Relaxed structures from a DFT study of tBuNH2 adsorbed on bare NiAl(110)

They can include metastable forms and reference structures, such as a clean host or a free molecule. Learned potentials proposed many of the starting structures, and made any amorphous part.

A slab (Al32C4H11NNi32), relaxed in r2SCAN+rVV10 with the first 32 atoms held:
80
Lattice="11.4299 0 0 -5.7149 8.0822 0 0 0 27" pbc="T T F"
Al 1.429 0 5
Al 4.286 0 5
Al 7.144 0 5
Al 10.001 0 5
Ni 0 2.021 5
Ni 2.857 2.021 5
Ni 5.715 2.021 5
Ni 8.572 2.021 5
Al -1.429 4.041 5
Al 1.429 4.041 5
Al 4.286 4.041 5
Al 7.144 4.041 5
Ni -2.857 6.062 5
Ni 0 6.062 5
Ni 2.857 6.062 5
Ni 5.715 6.062 5
Ni 0 0 7.021
Ni 2.857 0 7.021
Ni 5.715 0 7.021
Ni 8.572 0 7.021
Al -1.429 2.021 7.021
Al 1.429 2.021 7.021
Al 4.286 2.021 7.021
Al 7.144 2.021 7.021
Ni -2.857 4.041 7.021
Ni 0 4.041 7.021
Ni 2.857 4.041 7.021
Ni 5.715 4.041 7.021
Al -4.286 6.062 7.021
Al -1.429 6.062 7.021
Al 1.429 6.062 7.021
Al 4.286 6.062 7.021
Al 1.429 0.003 9.04
Al 7.143 0.006 9.042
Ni -0.003 2.019 9.005
Ni 2.862 2.019 9.008
Ni 5.712 2.022 9.011
Ni 8.573 2.022 9.009
Al -1.435 4.045 9.027
Al 1.43 4.037 9.044
Al 4.292 4.045 9.027
Al 7.143 4.042 9.043
Ni -2.859 6.063 9.008
Ni 0.024 6.061 9.048
Ni 2.834 6.061 9.048
Ni 5.716 6.064 9.008
Al -1.429 8.08 9.037
Al 4.286 8.079 9.038
Ni 0.003 0.008 10.944
Ni 2.855 0.007 10.944
Ni 5.718 0 10.942
Ni 8.567 0.001 10.941
Ni -2.855 4.04 10.947
Ni -0.02 4.041 10.921
Ni 2.879 4.042 10.921
Ni 5.712 4.04 10.946
Al -1.427 2.022 11.131
Al 1.43 2.035 11.134
Al 4.284 2.022 11.136
Al 7.142 2.023 11.129
Al -4.287 6.064 11.132
Al -1.447 6.068 11.106
Al 4.304 6.066 11.106
Al 1.428 6.078 11.38
N 1.423 5.621 13.425
H 0.61 5.002 13.488
H 2.224 4.986 13.481
H 0.161 8.008 13.682
H 2.697 8.005 13.658
H 3.595 6.77 14.549
C 1.436 6.53 14.626
H -0.722 6.777 14.595
C 0.182 7.391 14.585
C 2.691 7.387 14.56
H 2.737 8.043 15.431
H 0.158 8.049 15.455
H 0.56 5.021 15.921
H 2.333 5.02 15.906
C 1.447 5.658 15.88
H 1.455 6.285 16.774

A slab (Al32C4H11NNi32), relaxed in r2SCAN+rVV10 with the first 32 atoms held:
80
Lattice="11.4299 0 0 -5.7149 8.0822 0 0 0 27" pbc="T T F"
Al 1.429 0 5
Al 4.286 0 5
Al 7.144 0 5
Al 10.001 0 5
Ni 0 2.021 5
Ni 2.857 2.021 5
Ni 5.715 2.021 5
Ni 8.572 2.021 5
Al -1.429 4.041 5
Al 1.429 4.041 5
Al 4.286 4.041 5
Al 7.144 4.041 5
Ni -2.857 6.062 5
Ni 0 6.062 5
Ni 2.857 6.062 5
Ni 5.715 6.062 5
Ni 0 0 7.021
Ni 2.857 0 7.021
Ni 5.715 0 7.021
Ni 8.572 0 7.021
Al -1.429 2.021 7.021
Al 1.429 2.021 7.021
Al 4.286 2.021 7.021
Al 7.144 2.021 7.021
Ni -2.857 4.041 7.021
Ni 0 4.041 7.021
Ni 2.857 4.041 7.021
Ni 5.715 4.041 7.021
Al -4.286 6.062 7.021
Al -1.429 6.062 7.021
Al 1.429 6.062 7.021
Al 4.286 6.062 7.021
Al 4.287 0 9.043
Al 10 0.004 9.044
Ni 0.003 2.023 9.005
Ni 2.856 2.019 9.009
Ni 5.717 2.02 9.011
Ni 8.568 2.023 9.008
Al -1.43 4.039 9.04
Al 1.428 4.045 9.037
Al 4.287 4.036 9.042
Al 7.143 4.044 9.037
Ni -2.856 6.061 9.008
Ni -0.002 6.06 9.007
Ni 2.881 6.063 9.048
Ni 5.691 6.063 9.048
Al -4.28 8.079 9.027
Al 1.422 8.079 9.026
Ni 0.02 0.001 10.921
Ni 2.854 0.002 10.947
Ni 5.718 0.002 10.946
Ni 8.549 0.001 10.92
Ni -0.004 4.034 10.944
Ni 2.862 4.041 10.94
Ni 5.711 4.042 10.942
Ni 8.574 4.035 10.944
Al 1.426 2.02 11.131
Al 4.287 2.019 11.129
Al 7.145 2.021 11.136
Al 9.999 2.007 11.134
Al -4.269 6.056 11.107
Al -1.429 6.06 11.132
Al 1.409 6.059 11.104
Al 4.285 6.047 11.377
N 4.277 6.506 13.42
H 3.481 7.149 13.466
H 5.094 7.118 13.491
H 2.973 4.135 13.649
H 5.508 4.107 13.69
C 2.977 4.757 14.547
H 2.081 5.384 14.526
C 5.486 4.724 14.592
H 6.397 5.328 14.61
C 4.242 5.599 14.622
H 2.916 4.105 15.421
H 5.495 4.066 15.463
C 4.229 6.474 15.874
H 3.35 7.123 15.889
H 5.123 7.101 15.923
H 4.204 5.85 16.769

A slab (Al32C4H11NNi32), relaxed in r2SCAN+rVV10 with the first 32 atoms held:
80
Lattice="11.4299 0 0 -5.7149 8.0822 0 0 0 27" pbc="T T F"
Al 1.429 0 5
Al 4.286 0 5
Al 7.144 0 5
Al 10.001 0 5
Ni 0 2.021 5
Ni 2.857 2.021 5
Ni 5.715 2.021 5
Ni 8.572 2.021 5
Al -1.429 4.041 5
Al 1.429 4.041 5
Al 4.286 4.041 5
Al 7.144 4.041 5
Ni -2.857 6.062 5
Ni 0 6.062 5
Ni 2.857 6.062 5
Ni 5.715 6.062 5
Ni 0 0 7.021
Ni 2.857 0 7.021
Ni 5.715 0 7.021
Ni 8.572 0 7.021
Al -1.429 2.021 7.021
Al 1.429 2.021 7.021
Al 4.286 2.021 7.021
Al 7.144 2.021 7.021
Ni -2.857 4.041 7.021
Ni 0 4.041 7.021
Ni 2.857 4.041 7.021
Ni 5.715 4.041 7.021
Al -4.286 6.062 7.021
Al -1.429 6.062 7.021
Al 1.429 6.062 7.021
Al 4.286 6.062 7.021
Al 4.291 -0.001 9.035
Al 7.139 0 9.033
Al 10.003 0.002 9.034
Ni -0.005 2.031 9.001
Ni 2.856 2.02 9.024
Ni 5.725 2.03 8.997
Ni 8.57 2.018 9.012
Al -1.435 4.043 9.036
Al 7.151 4.044 9.036
Ni -2.857 6.07 9.018
Ni -0.006 6.053 9.003
Ni 2.858 6.059 9.032
Ni 5.717 6.053 9.001
Al -4.289 8.081 9.035
Al 1.46 4.041 9.105
Al 4.252 4.04 9.103
Ni -0.003 0.004 10.947
Ni 2.855 0.018 10.95
Ni 5.755 4.046 10.944
Ni 0.009 8.076 10.945
Ni 2.855 8.074 10.941
Ni -2.855 4.044 10.954
Ni -0.048 4.038 10.951
Al 1.397 2.001 11.075
Al 4.333 1.992 11.056
Al 7.145 2.014 11.148
Al 9.985 2.011 11.136
Al -4.28 6.073 11.142
Al -1.435 6.076 11.143
Al 1.397 6.076 11.079
Al 4.319 6.088 11.084
Ni 2.846 4.057 11.253
N 3.105 3.846 13.364
H 3.168 2.832 13.463
H 4.068 4.167 13.461
H 0.403 4.151 13.571
H 1.781 6.271 13.715
H 0.911 2.697 14.439
C 0.911 3.791 14.469
H 3.35 6.256 14.524
C 2.327 4.338 14.554
C 2.332 5.858 14.562
H 0.336 4.106 15.341
H 1.857 6.224 15.474
H 3.054 2.718 15.811
C 3.022 3.811 15.812
H 4.047 4.186 15.879
H 2.485 4.132 16.706

A slab (Al32C4H11NNi32), relaxed in rev-vdW-DF2 with the first 32 atoms held:
80
Lattice="11.5225 0 0 -5.7612 8.1476 0 0 0 27.2187" pbc="T T F"
Al 1.441 0 5.04
Al 4.321 0 5.04
Al 7.202 0 5.04
Al 10.082 0 5.04
Ni 0 2.037 5.04
Ni 2.88 2.037 5.04
Ni 5.761 2.037 5.04
Ni 8.641 2.037 5.04
Al -1.441 4.074 5.04
Al 1.441 4.074 5.04
Al 4.321 4.074 5.04
Al 7.202 4.074 5.04
Ni -2.88 6.111 5.04
Ni 0 6.111 5.04
Ni 2.88 6.111 5.04
Ni 5.761 6.111 5.04
Ni 0 0 7.078
Ni 2.88 0 7.078
Ni 5.761 0 7.078
Ni 8.641 0 7.078
Al -1.441 2.037 7.078
Al 1.441 2.037 7.078
Al 4.321 2.037 7.078
Al 7.202 2.037 7.078
Ni -2.88 4.074 7.078
Ni 0 4.074 7.078
Ni 2.88 4.074 7.078
Ni 5.761 4.074 7.078
Al -4.321 6.111 7.078
Al -1.441 6.111 7.078
Al 1.441 6.111 7.078
Al 4.321 6.111 7.078
Al 1.441 0.004 9.116
Al 7.201 0.003 9.116
Ni -0.003 2.036 9.075
Ni 2.884 2.036 9.077
Ni 5.76 2.038 9.081
Ni 8.642 2.038 9.078
Al -1.448 4.078 9.104
Al 1.441 4.073 9.12
Al 4.328 4.077 9.103
Al 7.201 4.074 9.119
Ni -2.883 6.113 9.078
Ni 0.02 6.11 9.114
Ni 2.86 6.111 9.114
Ni 5.763 6.113 9.078
Al -1.441 8.146 9.112
Al 4.322 8.145 9.113
Ni 0.004 0.008 11.038
Ni 2.878 0.007 11.038
Ni 5.766 0.001 11.031
Ni 8.636 0.001 11.031
Ni -2.88 4.073 11.042
Ni -0.019 4.072 11.013
Ni 2.901 4.073 11.013
Ni 5.76 4.073 11.04
Al -1.439 2.038 11.231
Al 4.32 2.038 11.235
Al 7.2 2.039 11.23
Al 1.442 2.052 11.236
Al -4.321 6.113 11.234
Al -1.455 6.116 11.204
Al 4.336 6.114 11.204
Al 1.44 6.13 11.473
N 1.44 5.668 13.535
H 0.618 5.043 13.594
H 2.249 5.026 13.584
H 2.734 8.052 13.75
H 0.179 8.066 13.768
C 1.456 6.585 14.734
H -0.714 6.843 14.706
H 3.628 6.815 14.669
C 2.719 7.44 14.666
C 0.202 7.456 14.685
H 2.763 8.112 15.535
H 0.182 8.131 15.553
H 0.563 5.082 16.044
H 2.349 5.07 16.029
C 1.46 5.719 15.999
H 1.471 6.354 16.896

A slab (Al32C4H11NNi32), relaxed in vdW-DF2 with the first 32 atoms held:
80
Lattice="11.7522 0 0 -5.8761 8.3101 0 0 0 27.7614" pbc="T T F"
Al 1.469 0 5.141
Al 4.407 0 5.141
Al 7.346 0 5.141
Al 10.283 0 5.141
Ni 0 2.078 5.141
Ni 2.938 2.078 5.141
Ni 5.876 2.078 5.141
Ni 8.814 2.078 5.141
Al -1.469 4.155 5.141
Al 1.469 4.155 5.141
Al 4.407 4.155 5.141
Al 7.346 4.155 5.141
Ni -2.938 6.233 5.141
Ni 0 6.233 5.141
Ni 2.938 6.233 5.141
Ni 5.876 6.233 5.141
Ni 0 0 7.219
Ni 2.938 0 7.219
Ni 5.876 0 7.219
Ni 8.814 0 7.219
Al -1.469 2.078 7.219
Al 1.469 2.078 7.219
Al 4.407 2.078 7.219
Al 7.346 2.078 7.219
Ni -2.938 4.155 7.219
Ni 0 4.155 7.219
Ni 2.938 4.155 7.219
Ni 5.876 4.155 7.219
Al -4.407 6.233 7.219
Al -1.469 6.233 7.219
Al 1.469 6.233 7.219
Al 4.407 6.233 7.219
Ni -0.001 2.081 9.247
Ni 2.94 2.081 9.25
Ni 8.815 2.081 9.249
Al 1.47 0.005 9.311
Al 4.408 0.003 9.308
Al 7.345 0.004 9.305
Al 10.283 0.001 9.308
Ni 5.876 2.08 9.253
Al -1.472 4.161 9.303
Al 1.47 4.16 9.308
Al 4.411 4.16 9.301
Al 7.345 4.16 9.313
Ni -2.937 6.237 9.252
Ni 0.014 6.236 9.266
Ni 2.925 6.237 9.266
Ni 5.876 6.238 9.25
Ni 0.002 0.012 11.278
Ni 2.939 0.011 11.279
Ni 5.898 0.001 11.273
Ni 8.796 0 11.272
Ni -2.934 4.161 11.282
Ni 0.004 4.168 11.259
Ni 2.936 4.166 11.26
Ni 5.874 4.16 11.28
Al -1.472 6.243 11.434
Al 4.413 6.239 11.43
Al -1.466 2.085 11.458
Al 1.471 2.093 11.47
Al 4.406 2.084 11.461
Al 7.347 2.087 11.461
Al -4.407 6.24 11.468
Al 1.474 6.26 11.783
N 1.456 5.825 13.924
H 2.224 5.147 13.985
H 0.607 5.255 14.002
H 6.223 0.028 14.191
H 2.916 8.15 14.169
C 1.532 6.76 15.138
H 3.717 6.852 15.065
H -0.62 7.158 15.083
C 2.861 7.535 15.068
C 0.323 7.715 15.086
H 2.953 8.188 15.94
H 6.205 0.055 15.964
H 2.313 5.188 16.449
C 1.48 5.895 16.419
H 0.545 5.33 16.472
H 1.543 6.53 17.306
